Relaxed point defects in Hf3Ni3Sb4 (I-43d)

Each is one defect in a periodic cell, named by the atoms that it adds and removes. Nearby atoms may have rearranged, and its site needn't be the most stable one. Unless it was free, the lattice is the bulk crystal's, which may come from another functional.

One Ni vacancy (Hf24Ni23Sb32), relaxed in r2SCAN:
79
Lattice="9.0453 9.0453 0 0 -9.0453 9.0453 9.0453 0 -9.0453" pbc="T T T"
Sb 9.789 0.739 -8.309
Sb 15.087 7.522 -7.523
Ni 7.915 0.001 -6.785
Hf 14.69 4.519 -6.766
Sb 12.06 2.999 -6.049
Hf 9.049 2.261 -5.659
Ni 13.563 6.793 -5.652
Sb 9.789 -0.738 -5.261
Sb 17.353 5.264 -5.26
Hf 6.781 -1.124 -4.525
Ni 11.313 1.133 -4.531
Ni 15.817 3.401 -4.517
Hf 11.301 5.672 -4.512
Sb 12.839 -0.73 -3.792
Sb 14.305 5.275 -3.778
Sb 12.816 8.311 -3.786
Ni 9.05 -2.258 -3.39
Hf 13.575 2.274 -3.41
Sb 7.523 1.525 -3.002
Sb 16.566 1.529 -2.997
Sb 10.571 3.007 -3.014
Hf 7.919 -4.522 -2.262
Ni 5.651 0 -2.264
Hf 10.186 0.019 -2.258
Ni 14.697 0.001 -2.259
Hf 7.911 4.523 -2.262
Ni 12.438 4.523 -2.262
Sb 10.565 -2.993 -1.512
Sb 7.52 -1.528 -1.526
Sb 10.571 6.04 -1.51
Ni 9.051 -6.785 -1.133
Hf 4.529 -2.272 -1.113
Hf 13.566 -2.258 -1.128
Ni 9.058 2.267 -1.139
Sb 3.794 0.731 -0.731
Sb 12.815 0.735 -0.737
Sb 5.265 3.774 -0.733
Sb 14.304 3.771 -0.745
Hf 11.309 -5.655 0.002
Ni 6.772 -3.4 -0.006
Ni 2.267 -1.132 0.007
Ni 11.287 -1.115 0.017
Hf 6.801 1.092 -0.008
Hf 15.827 1.126 0.001
Hf 11.301 3.375 -0.012
Ni 6.78 5.652 0.001
Sb 8.308 -5.262 0.737
Sb 8.31 3.788 0.733
Sb 9.681 0.719 0.778
Ni 4.544 2.245 1.146
Ni 13.563 2.254 1.128
Hf 9.049 6.786 1.135
Hf 9.029 -2.269 1.169
Sb 3.015 -2.997 1.526
Sb 12.036 -2.992 1.53
Sb 6.148 -1.483 1.542
Hf 5.644 -4.518 2.243
Ni 10.179 -4.525 2.261
Hf 3.416 0.001 2.261
Hf 12.415 0.001 2.261
Ni 10.179 4.526 2.261
Sb 6.041 -7.521 2.999
Sb 6.149 1.484 2.98
Sb 12.037 2.993 2.991
Ni 4.543 -2.243 3.376
Hf 9.03 2.271 3.354
Sb 9.682 -0.719 3.744
Sb 8.31 -3.787 3.789
Ni 6.779 -5.651 4.52
Hf 2.264 -3.388 4.52
Hf 6.801 -1.091 4.53
Ni 11.287 1.116 4.505
Sb 5.265 -3.772 5.254
Hf 4.521 -6.786 5.65
Ni 9.058 -2.266 5.661
Sb 1.52 -6.051 6.034
Ni 3.392 -4.522 6.783
Hf 10.186 -0.017 6.779
Sb 7.523 -1.523 7.523
